Relaxed structures: I41/amd Sn(100) on P6/mmm NdGa2(10-11)

5 cells of Sn(100) on 4 of NdGa2(10-11), with [010] along [2-1-1-3]; the film is strained by +3.3% and −0.5% in the plane and −1.5% along its normal. The learned potential PET-MAD placed the film on the substrate, for up to three pairs of terminations. DFT then relaxed up to 6 Å on each side of the interface, with the rest of the substrate held and the rest of the film rigid, and the same atoms of each slab alone.

The interface (Ga40Nd20Sn40), relaxed in r2SCAN+rVV10:
100
Lattice="2.116 5.6444 0 -14.812 5.6444 0 0 0 36" pbc="T T F"
Ga -6.354 3.839 6.545
Ga -2.122 3.839 6.545
Ga -12.702 9.483 6.545
Ga -8.47 9.483 6.545
Nd -4.237 1.673 6.766
Nd -0.005 1.673 6.766
Nd -10.585 7.317 6.766
Nd -6.353 7.317 6.766
Ga -12.702 4.878 7.275
Ga -8.47 4.878 7.275
Ga -4.238 4.878 7.275
Ga -0.006 4.878 7.275
Ga -2.121 1.019 9.065
Ga -12.701 6.664 9.065
Ga -8.469 6.664 9.065
Ga -4.237 6.664 9.065
Nd -10.574 4.206 9.747
Nd -6.342 4.206 9.747
Nd -2.11 4.206 9.747
Nd -12.69 9.851 9.747
Ga -4.237 1.763 10.104
Ga -0.006 1.763 10.104
Ga -10.585 7.407 10.104
Ga -6.354 7.407 10.104
Ga -8.464 3.31 12.049
Ga -4.232 3.311 12.049
Ga 0 3.311 12.049
Ga -10.58 8.955 12.049
Nd -2.116 0.885 12.513
Nd -12.696 6.529 12.513
Nd -8.464 6.529 12.513
Nd -4.232 6.529 12.513
Ga -10.58 4.104 12.978
Ga -6.348 4.104 12.978
Ga -2.116 4.104 12.978
Ga -12.696 9.748 12.978
Ga 0.015 0.05 14.847
Ga -10.593 5.708 14.829
Ga -6.358 5.729 14.782
Ga -2.109 5.671 14.829
Nd -4.216 3.244 15.294
Nd -0.001 3.247 15.306
Nd -8.466 3.27 15.28
Nd -10.57 8.888 15.327
Ga -2.119 0.823 15.732
Ga -4.234 6.427 15.72
Ga -8.469 6.464 15.752
Ga -12.684 6.43 15.858
Ga -6.336 2.492 17.444
Ga -2.108 2.384 17.606
Ga -8.426 8.071 17.571
Ga -12.698 8.171 17.595
Nd -6.32 5.663 17.987
Nd -2.198 5.694 18.049
Nd 0.001 0.049 18.166
Nd -10.465 5.651 18.154
Ga -8.431 3.382 18.375
Ga -4.229 3.406 18.424
Ga -0.066 3.546 18.383
Ga -10.523 9.002 18.518
Sn -4.04 7.916 20.338
Sn -2.774 1.529 20.492
Sn -13.507 8.443 20.68
Sn -4.651 5.001 20.814
Sn -1.556 4.174 20.888
Sn -11.976 4.723 20.901
Sn -7.642 6.437 20.889
Sn -8.992 3.722 21.032
Sn -10.61 7.458 20.982
Sn -0.115 0.142 21.326
Sn -4.364 1.872 23.272
Sn -7.261 2.993 23.649
Sn -0.361 3.625 23.554
Sn -3.402 4.726 23.622
Sn -6.353 5.878 23.622
Sn -13.176 5.235 23.692
Sn -9.254 6.958 23.697
Sn -12.276 8.114 23.663
Sn -1.552 0.84 23.798
Sn -10.273 4.127 23.786
Sn -0.051 0.233 26.519
Sn -3.014 1.362 26.519
Sn -5.976 2.491 26.519
Sn -8.938 3.62 26.519
Sn -1.739 4.097 26.518
Sn -11.901 4.748 26.519
Sn -4.702 5.226 26.518
Sn -7.664 6.354 26.518
Sn -10.627 7.483 26.518
Sn -13.589 8.612 26.518
Sn -1.435 0.759 29.237
Sn -4.397 1.888 29.237
Sn -7.359 3.017 29.237
Sn -0.382 3.587 29.236
Sn -10.322 4.146 29.237
Sn -3.344 4.715 29.236
Sn -13.284 5.275 29.237
Sn -6.307 5.844 29.236
Sn -9.269 6.973 29.236
Sn -12.231 8.102 29.236

The strained slab of I41/amd Sn(100) alone (Sn40), relaxed in r2SCAN+rVV10:
40
Lattice="2.116 5.6444 0 -14.812 5.6444 0 0 0 21.6" pbc="T T F"
Sn -2.855 1.327 6.658
Sn -5.819 2.454 6.658
Sn -8.78 3.585 6.658
Sn -1.812 4.154 6.659
Sn -11.742 4.713 6.66
Sn -4.775 5.281 6.66
Sn -14.705 5.844 6.659
Sn -7.735 6.412 6.659
Sn -10.698 7.541 6.657
Sn -13.661 8.671 6.658
Sn -1.357 0.752 9.32
Sn -4.319 1.883 9.319
Sn -7.28 3.013 9.319
Sn -0.35 3.594 9.32
Sn -10.242 4.139 9.321
Sn -3.313 4.725 9.321
Sn -13.206 5.268 9.321
Sn -6.275 5.855 9.32
Sn -9.238 6.982 9.319
Sn -12.199 8.11 9.319
Sn -0.006 0.236 12.266
Sn -2.968 1.365 12.266
Sn -5.931 2.494 12.266
Sn -8.893 3.623 12.266
Sn -1.694 4.1 12.264
Sn -11.855 4.752 12.266
Sn -4.656 5.229 12.264
Sn -7.619 6.357 12.264
Sn -10.581 7.486 12.264
Sn -13.543 8.615 12.264
Sn -1.389 0.762 14.984
Sn -4.351 1.891 14.984
Sn -7.314 3.02 14.984
Sn -0.336 3.59 14.983
Sn -10.276 4.149 14.984
Sn -3.299 4.718 14.983
Sn -13.239 5.278 14.984
Sn -6.261 5.847 14.983
Sn -9.223 6.976 14.983
Sn -12.186 8.105 14.983
